Relaxed structures: P63/mmc AuSn(0001) on Pbca HfO2(010)

5 cells of AuSn(0001) on 3 of HfO2(010), with [1-100] along [10-1]; the film is strained by +1.0% and −4.1% in the plane and +2.0% along its normal. The learned potential PET-MAD placed the film on the substrate, for up to three pairs of terminations. DFT then relaxed up to 6 Å on each side of the interface, with the rest of the substrate held and the rest of the film rigid, and the same atoms of each slab alone.

The interface (25 Au, 48 Hf, 96 O and 25 Sn atoms), relaxed in r2SCAN+rVV10:
194
Lattice="5.037 5.2138 0 -10.074 5.2138 0 0 0 48" pbc="T T F"
O -2.98 3.417 7.245
O 2.057 3.417 7.245
O -5.501 4.408 7.248
O -0.464 4.408 7.248
O -2.98 8.63 7.245
O -5.501 9.621 7.248
Hf -1.346 2.945 8.254
Hf -8.902 4.876 8.252
Hf -3.865 4.876 8.252
Hf 1.172 4.876 8.252
Hf -6.383 8.159 8.254
Hf -1.346 8.159 8.254
O -0.033 1.41 9.061
O -7.588 6.411 9.061
O -2.551 6.411 9.061
O 2.486 6.411 9.061
O -5.07 6.624 9.061
O -0.033 6.624 9.061
O -7.517 3.921 9.674
O -4.999 3.901 9.674
O -2.48 3.921 9.674
O 0.038 3.9 9.674
O 2.557 3.92 9.674
O -4.999 9.114 9.674
Hf -3.766 2.375 10.509
Hf 1.271 2.375 10.509
Hf -6.284 5.445 10.509
Hf -1.247 5.445 10.509
Hf 3.79 5.445 10.509
Hf -3.766 7.589 10.509
O 0.634 0.657 11.452
O -1.885 1.951 11.453
O -4.403 5.871 11.452
O 0.634 5.871 11.452
O -6.922 7.165 11.453
O -1.885 7.165 11.453
O -4.382 3.249 12.267
O 0.655 3.249 12.267
O -6.901 4.573 12.267
O -1.864 4.573 12.267
O 3.173 4.573 12.267
O -4.382 8.463 12.267
Hf -1.23 2.79 13.208
Hf -8.786 5.031 13.208
Hf -3.749 5.031 13.208
Hf 1.288 5.031 13.208
Hf -6.267 8.004 13.208
Hf -1.23 8.004 13.208
O -0.012 1.242 14.122
O -2.531 1.365 14.122
O -5.049 6.456 14.122
O -0.012 6.456 14.122
O -7.568 6.579 14.122
O -2.531 6.578 14.122
O -2.506 3.849 14.591
O 2.531 3.849 14.591
O -5.025 3.972 14.591
O 0.012 3.972 14.591
O -2.506 9.063 14.591
O -5.025 9.185 14.591
Hf -3.807 2.424 15.505
Hf 1.23 2.424 15.505
Hf -6.325 5.397 15.505
Hf -1.288 5.397 15.505
Hf 3.749 5.397 15.505
Hf -3.807 7.638 15.505
O -0.662 1.962 16.439
O -8.218 5.859 16.439
O -3.181 5.859 16.439
O 1.856 5.859 16.439
O -5.699 7.176 16.439
O -0.662 7.176 16.439
O -3.181 3.252 17.258
O 1.856 3.252 17.258
O -5.699 4.569 17.258
O -0.662 4.569 17.258
O 4.375 4.569 17.258
O -3.181 8.466 17.258
Hf -1.288 2.79 18.192
Hf -8.844 5.031 18.192
Hf -3.807 5.031 18.192
Hf 1.23 5.031 18.192
Hf -6.325 8.004 18.192
Hf -1.288 8.004 18.192
O 0.012 1.365 19.106
O -7.543 6.456 19.106
O -2.506 6.456 19.106
O 2.531 6.456 19.106
O -5.025 6.579 19.106
O 0.012 6.578 19.106
O -5.049 3.849 19.575
O -0.012 3.849 19.575
O -7.568 3.972 19.575
O -2.531 3.972 19.575
O 2.506 3.972 19.575
O -5.049 9.063 19.575
Hf -3.749 2.424 20.489
Hf 1.288 2.424 20.489
Hf -6.267 5.397 20.489
Hf -1.23 5.397 20.489
Hf 3.807 5.397 20.489
Hf -3.749 7.638 20.489
O -1.851 1.968 21.417
O -9.402 5.851 21.419
O -4.376 5.856 21.427
O 0.647 5.868 21.442
O -6.889 7.178 21.419
O -1.866 7.17 21.436
O -4.383 3.253 22.248
O 0.656 3.265 22.236
O -6.897 4.555 22.239
O -1.871 4.561 22.243
O 3.164 4.567 22.24
O -4.39 8.473 22.231
Hf -1.229 2.814 23.177
Hf -8.779 4.992 23.179
Hf -3.753 5.011 23.181
Hf 1.281 5.023 23.186
Hf -6.262 8.025 23.168
Hf -1.239 8.017 23.195
O -2.492 1.344 24.033
O 0.044 1.263 24.028
O -7.503 6.537 24.052
O -4.995 6.504 24.061
O -2.483 6.518 24.096
O 0.026 6.517 24.133
O -2.521 3.836 24.611
O 2.507 3.814 24.577
O -5.057 3.998 24.589
O -0.005 4.004 24.572
O -2.534 9.016 24.583
O -5.054 9.2 24.587
Hf 1.221 2.333 25.438
Hf 3.725 5.448 25.442
Hf -3.795 2.368 25.504
Hf -6.325 5.489 25.462
Hf -1.299 5.466 25.494
Hf -3.847 7.559 25.536
O -0.575 1.88 26.321
O -8.074 5.971 26.404
O 1.981 5.971 26.386
O -2.915 6.104 26.53
O -5.49 6.921 26.503
O -0.456 6.984 26.57
Au -1.125 3.433 27.687
Au 1.549 4.015 27.723
Au -3.831 4.385 27.663
Au -3.155 9.379 27.83
Au -5.866 9.518 28.022
Sn -0.793 8.147 28.297
Sn 1.592 1.847 29.337
Sn 2.629 6.111 29.458
Sn -4.42 7.815 29.599
Sn -1.541 4.945 29.704
Au 0.145 6.859 30.554
Au -7.773 4.636 30.701
Au -3.998 5.402 30.67
Au -0.659 2.519 30.79
Au 3.285 3.612 30.791
Sn 0.937 4.447 32.125
Sn -0.076 0.195 32.236
Sn -3.142 3.235 32.16
Sn -6.146 6.412 32.179
Sn -2.125 7.548 32.23
Au -0.753 2.618 33.615
Au 3.277 3.661 33.615
Au -7.805 4.704 33.615
Au -3.775 5.746 33.615
Au 0.255 6.789 33.615
Sn 1.592 1.87 35.039
Sn -5.459 3.956 35.039
Sn -1.43 4.999 35.039
Sn 2.6 6.042 35.039
Sn -4.452 8.127 35.039
Au -0.759 2.626 36.462
Au 3.271 3.668 36.462
Au -7.81 4.711 36.462
Au -3.781 5.754 36.462
Au 0.249 6.797 36.462
Sn -0.081 0.246 37.922
Sn -3.103 3.374 37.922
Sn 0.927 4.417 37.922
Sn -6.125 6.503 37.922
Sn -2.096 7.545 37.922
Au -0.753 2.613 39.386
Au 3.276 3.656 39.386
Au -7.805 4.698 39.386
Au -3.776 5.741 39.386
Au 0.254 6.784 39.386
Sn 1.595 1.857 40.66
Sn -5.457 3.942 40.66
Sn -1.427 4.985 40.66
Sn 2.603 6.028 40.66
Sn -4.449 8.114 40.66

The strained slab of P63/mmc AuSn(0001) alone (25 Au and 25 Sn atoms), relaxed in r2SCAN+rVV10:
50
Lattice="5.037 5.2138 0 -10.074 5.2138 0 0 0 26.88" pbc="T T F"
Au 1.572 3.8 6.945
Au -5.672 9.649 6.918
Au -0.531 1.991 7.283
Au -8.012 4.429 7.303
Sn -0.922 4.702 8.024
Sn -5.632 3.673 8.424
Sn -8.173 6.826 8.635
Sn 2.64 5.627 8.657
Sn -4.487 7.802 8.655
Au -2.962 3.1 8.799
Au -3.971 5.451 9.944
Au 0.116 6.454 9.855
Au -0.443 2.458 10.109
Au -7.709 4.368 10.211
Au -6.632 8.665 10.151
Sn -2.062 7.195 11.408
Sn -0.005 0.09 11.528
Sn 0.98 4.303 11.552
Sn -6.087 6.296 11.592
Sn -3.095 3.195 11.65
Au -0.727 2.468 12.974
Au 3.303 3.511 12.974
Au -7.779 4.554 12.974
Au -3.749 5.596 12.974
Au 0.28 6.639 12.974
Sn 1.618 1.721 14.398
Sn -5.434 3.806 14.398
Sn -1.404 4.849 14.398
Sn 2.626 5.892 14.398
Sn -4.426 7.977 14.398
Au -0.733 2.476 15.82
Au 3.297 3.518 15.82
Au -7.784 4.561 15.82
Au -3.755 5.604 15.82
Au 0.275 6.647 15.82
Sn -0.055 0.096 17.281
Sn -3.077 3.224 17.281
Sn 0.953 4.267 17.281
Sn -6.099 6.353 17.281
Sn -2.07 7.395 17.281
Au -0.728 2.463 18.745
Au 3.302 3.506 18.745
Au -7.779 4.548 18.745
Au -3.75 5.591 18.745
Au 0.28 6.634 18.745
Sn 1.621 1.707 20.019
Sn -5.431 3.793 20.019
Sn -1.401 4.835 20.019
Sn 2.629 5.878 20.019
Sn -4.423 7.964 20.019

The interface (25 Au, 48 Hf, 96 O and 25 Sn atoms), relaxed in r2SCAN+rVV10:
194
Lattice="5.037 5.2138 0 -10.074 5.2138 0 0 0 48" pbc="T T F"
O -2.98 3.417 7.125
O 2.057 3.417 7.125
O -5.501 4.408 7.128
O -0.464 4.408 7.128
O -2.98 8.63 7.125
O -5.501 9.621 7.128
Hf -1.346 2.945 8.133
Hf -8.902 4.876 8.132
Hf -3.865 4.876 8.132
Hf 1.172 4.876 8.132
Hf -6.383 8.159 8.133
Hf -1.346 8.159 8.133
O -0.033 1.41 8.941
O -7.588 6.411 8.941
O -2.551 6.411 8.941
O 2.486 6.411 8.941
O -5.07 6.624 8.941
O -0.033 6.624 8.941
O -7.517 3.921 9.553
O -4.999 3.901 9.554
O -2.48 3.921 9.553
O 0.038 3.9 9.554
O 2.557 3.92 9.553
O -4.999 9.114 9.554
Hf -3.766 2.375 10.389
Hf 1.271 2.375 10.389
Hf -6.284 5.445 10.389
Hf -1.247 5.445 10.389
Hf 3.79 5.445 10.389
Hf -3.766 7.589 10.389
O 0.634 0.657 11.332
O -1.885 1.951 11.333
O -4.403 5.871 11.332
O 0.634 5.871 11.332
O -6.922 7.165 11.333
O -1.885 7.165 11.333
O -4.382 3.249 12.147
O 0.655 3.249 12.147
O -6.901 4.573 12.147
O -1.864 4.573 12.147
O 3.173 4.573 12.147
O -4.382 8.463 12.147
Hf -1.23 2.79 13.088
Hf -8.786 5.031 13.088
Hf -3.749 5.031 13.088
Hf 1.288 5.031 13.088
Hf -6.267 8.004 13.088
Hf -1.23 8.004 13.088
O -0.012 1.242 14.002
O -2.531 1.365 14.002
O -5.049 6.456 14.002
O -0.012 6.456 14.002
O -7.568 6.579 14.002
O -2.531 6.578 14.002
O -2.506 3.849 14.471
O 2.531 3.849 14.471
O -5.025 3.972 14.471
O 0.012 3.972 14.471
O -2.506 9.063 14.471
O -5.025 9.185 14.471
Hf -3.807 2.424 15.385
Hf 1.23 2.424 15.385
Hf -6.325 5.397 15.385
Hf -1.288 5.397 15.385
Hf 3.749 5.397 15.385
Hf -3.807 7.638 15.385
O -0.662 1.962 16.319
O -8.218 5.859 16.319
O -3.181 5.859 16.319
O 1.856 5.859 16.319
O -5.699 7.176 16.319
O -0.662 7.176 16.319
O -3.181 3.252 17.138
O 1.856 3.252 17.138
O -5.699 4.569 17.138
O -0.662 4.569 17.138
O 4.375 4.569 17.138
O -3.181 8.466 17.138
Hf -1.288 2.79 18.072
Hf -8.844 5.031 18.072
Hf -3.807 5.031 18.072
Hf 1.23 5.031 18.072
Hf -6.325 8.004 18.072
Hf -1.288 8.004 18.072
O 0.012 1.365 18.986
O -7.543 6.456 18.986
O -2.506 6.456 18.986
O 2.531 6.456 18.986
O -5.025 6.579 18.986
O 0.012 6.578 18.986
O -5.049 3.849 19.455
O -0.012 3.849 19.455
O -7.568 3.972 19.455
O -2.531 3.972 19.455
O 2.506 3.972 19.455
O -5.049 9.063 19.455
Hf -3.749 2.424 20.369
Hf 1.288 2.424 20.369
Hf -6.267 5.397 20.369
Hf -1.23 5.397 20.369
Hf 3.807 5.397 20.369
Hf -3.749 7.638 20.369
O -1.845 1.972 21.295
O -9.4 5.847 21.294
O -4.381 5.86 21.312
O 0.657 5.865 21.316
O -6.889 7.181 21.293
O -1.86 7.178 21.311
O -4.395 3.256 22.125
O 0.659 3.269 22.112
O -6.896 4.56 22.138
O -1.885 4.562 22.112
O 3.178 4.572 22.118
O -4.387 8.467 22.12
Hf -8.808 5.005 23.048
Hf -6.282 8.038 23.045
Hf -1.221 2.819 23.061
Hf -3.758 4.994 23.06
Hf 1.288 5.02 23.084
Hf -1.225 8.009 23.062
O 0.035 1.274 23.906
O -2.491 1.356 23.911
O -7.521 6.53 23.895
O -2.499 6.523 23.944
O -5.012 6.505 23.961
O 0.014 6.5 23.957
O 2.515 3.803 24.45
O -2.528 3.848 24.474
O -5.046 4.001 24.504
O -0.012 4.014 24.463
O -2.535 8.998 24.496
O -5.046 9.196 24.483
Hf -6.419 5.46 25.259
Hf -1.306 5.493 25.349
Hf 3.768 5.479 25.341
Hf -3.837 7.522 25.344
Hf -3.761 2.347 25.38
Hf 1.198 2.356 25.393
O 1.98 5.89 26.226
O -0.542 1.891 26.252
O -8.071 5.959 26.27
O -0.458 7.055 26.349
O -2.914 6.125 26.387
O -5.52 6.901 26.395
Sn 1.373 4.329 27.901
Sn -2.65 3.257 28.145
Sn -9.998 5.24 28.133
Sn -1.606 7.561 28.188
Sn -5.85 6.604 28.495
Au -0.966 5.111 29.24
Au -4.959 4.185 29.325
Au 1.726 1.83 29.432
Au 2.798 6.06 29.491
Au -3.996 8.264 29.479
Sn -0.503 2.716 30.782
Sn 0.532 6.93 30.839
Sn 3.56 3.73 30.885
Sn -3.322 5.817 30.919
Sn -7.437 4.739 31.044
Au -5.062 4.03 32.292
Au -1.042 5.071 32.294
Au 2.94 6.145 32.328
Au -8.148 7.15 32.292
Au -4.131 8.196 32.339
Sn -2.731 3.3 33.742
Sn 1.299 4.342 33.742
Sn -9.783 5.385 33.742
Sn -5.753 6.428 33.742
Sn -1.723 7.47 33.742
Au -5.077 4.048 35.168
Au -1.048 5.091 35.168
Au 2.982 6.134 35.168
Au -8.099 7.176 35.168
Au -4.07 8.219 35.168
Sn -0.368 2.716 36.609
Sn -7.42 4.801 36.609
Sn -3.39 5.844 36.609
Sn 0.64 6.886 36.609
Sn -6.412 8.972 36.609
Au -5.073 4.045 38.004
Au -1.043 5.087 38.004
Au 2.986 6.13 38.004
Au -8.095 7.173 38.004
Au -4.066 8.216 38.004
Sn -2.728 3.304 39.644
Sn 1.302 4.347 39.644
Sn -9.78 5.39 39.644
Sn -5.75 6.433 39.644
Sn -1.72 7.476 39.644
Au -5.074 4.059 40.866
Au -1.045 5.101 40.866
Au 2.985 6.144 40.866
Au -8.096 7.187 40.866
Au -4.067 8.23 40.866

The strained slab of P63/mmc AuSn(0001) alone (25 Au and 25 Sn atoms), relaxed in r2SCAN+rVV10:
50
Lattice="5.037 5.2138 0 -10.074 5.2138 0 0 0 25.92" pbc="T T F"
Sn -2.663 3.497 6.571
Sn 1.366 4.54 6.571
Sn -9.715 5.582 6.571
Sn -5.686 6.625 6.571
Sn -1.656 7.668 6.571
Au -1.974 1.139 7.896
Au 2.055 2.182 7.896
Au -4.997 4.268 7.896
Au -0.967 5.311 7.896
Au -3.989 8.439 7.896
Sn -0.285 2.933 9.31
Sn 3.745 3.975 9.31
Sn -7.337 5.018 9.31
Sn -3.307 6.061 9.31
Sn 0.723 7.104 9.31
Au -1.962 1.141 10.797
Au 2.068 2.184 10.797
Au -4.984 4.269 10.797
Au -0.954 5.312 10.797
Au -3.976 8.44 10.797
Sn -2.623 3.518 12.213
Sn 1.406 4.561 12.213
Sn -9.675 5.603 12.213
Sn -5.645 6.646 12.213
Sn -1.616 7.689 12.213
Au -1.948 1.138 13.638
Au 2.082 2.181 13.638
Au -4.97 4.267 13.638
Au -0.94 5.309 13.638
Au -3.962 8.438 13.638
Sn -0.26 2.934 15.079
Sn 3.769 3.977 15.079
Sn -7.312 5.019 15.079
Sn -3.282 6.062 15.079
Sn 0.747 7.105 15.079
Au -1.943 1.135 16.474
Au 2.086 2.178 16.474
Au -4.965 4.263 16.474
Au -0.936 5.306 16.474
Au -3.958 8.434 16.474
Sn -2.62 3.523 18.114
Sn 1.409 4.566 18.114
Sn -9.672 5.609 18.114
Sn -5.642 6.651 18.114
Sn -1.613 7.694 18.114
Au -1.944 1.149 19.336
Au 2.085 2.192 19.336
Au -4.967 4.277 19.336
Au -0.937 5.32 19.336
Au -3.959 8.448 19.336
